Relaxed surfaces of CuGeOBa (I4/mmm)

Miller indices refer to the conventional cell with roughly a = 4.1 Å, c = 17.7 Å. A slab's termination, or an adsorbate's site, needn't be the most stable one. Unless it was free, the lattice is the bulk crystal's, which may come from another functional.

A (001) slab (4 Ba, 4 Cu, 4 Ge and 4 O atoms), relaxed in r2SCAN+rVV10:
16
Lattice="4.0693 0 0 0 4.0693 0 0 0 31.2545" pbc="T T F"
O 0 0 7.915
Ba 2.035 2.035 8.164
Ge 0 0 9.803
Cu 2.035 0 11.155
Cu 0 2.035 11.155
Ge 0 0 12.514
Ba 2.035 2.035 14.18
O 0 0 14.433
O 2.035 2.035 16.821
Ba 0 0 17.075
Ge 2.035 2.035 18.74
Cu 2.035 0 20.1
Cu 0 2.035 20.1
Ge 2.035 2.035 21.451
Ba 0 0 23.09
O 2.035 2.035 23.339

A (001) slab with Ba2O2 beyond the crystal's formula (4 Ba, 2 Cu, 2 Ge and 4 O atoms), relaxed in r2SCAN+rVV10:
12
Lattice="4.0693 0 0 0 4.0693 0 0 0 27.6206" pbc="T T F"
Ba 0 0 8.006
O 2.035 2.035 8.21
O 0 0 10.538
Ba 2.035 2.035 10.772
Ge 0 0 12.462
Cu 2.035 0 13.81
Cu 0 2.035 13.81
Ge 0 0 15.158
Ba 2.035 2.035 16.848
O 0 0 17.082
O 2.035 2.035 19.41
Ba 0 0 19.615

A (001) slab with Ba4O2 beyond the crystal's formula (8 Ba, 4 Cu, 4 Ge and 6 O atoms), relaxed in r2SCAN+rVV10:
22
Lattice="5.7548 0 0 0 5.7548 0 0 0 27.6206" pbc="T T F"
Ba 0.157 0.156 7.742
Ba 2.807 2.971 8.054
O 0.176 2.575 8.272
O 2.561 5.583 8.271
O 2.93 2.91 10.565
Ba 2.88 0.029 10.845
Ba 0.026 2.895 10.846
Ge 0.013 0.028 12.417
Ge 2.905 2.908 12.481
Cu 1.447 1.46 13.808
Cu 4.357 1.467 13.814
Cu 1.456 4.367 13.807
Cu 4.345 4.36 13.813
Ge 2.898 2.909 15.139
Ge 0.018 0.027 15.203
Ba 2.884 0.031 16.776
Ba 0.019 2.894 16.776
O 2.9 2.914 17.056
O 5.602 2.572 19.349
O 2.561 5.615 19.349
Ba 2.95 2.962 19.563
Ba 0.147 0.159 19.881
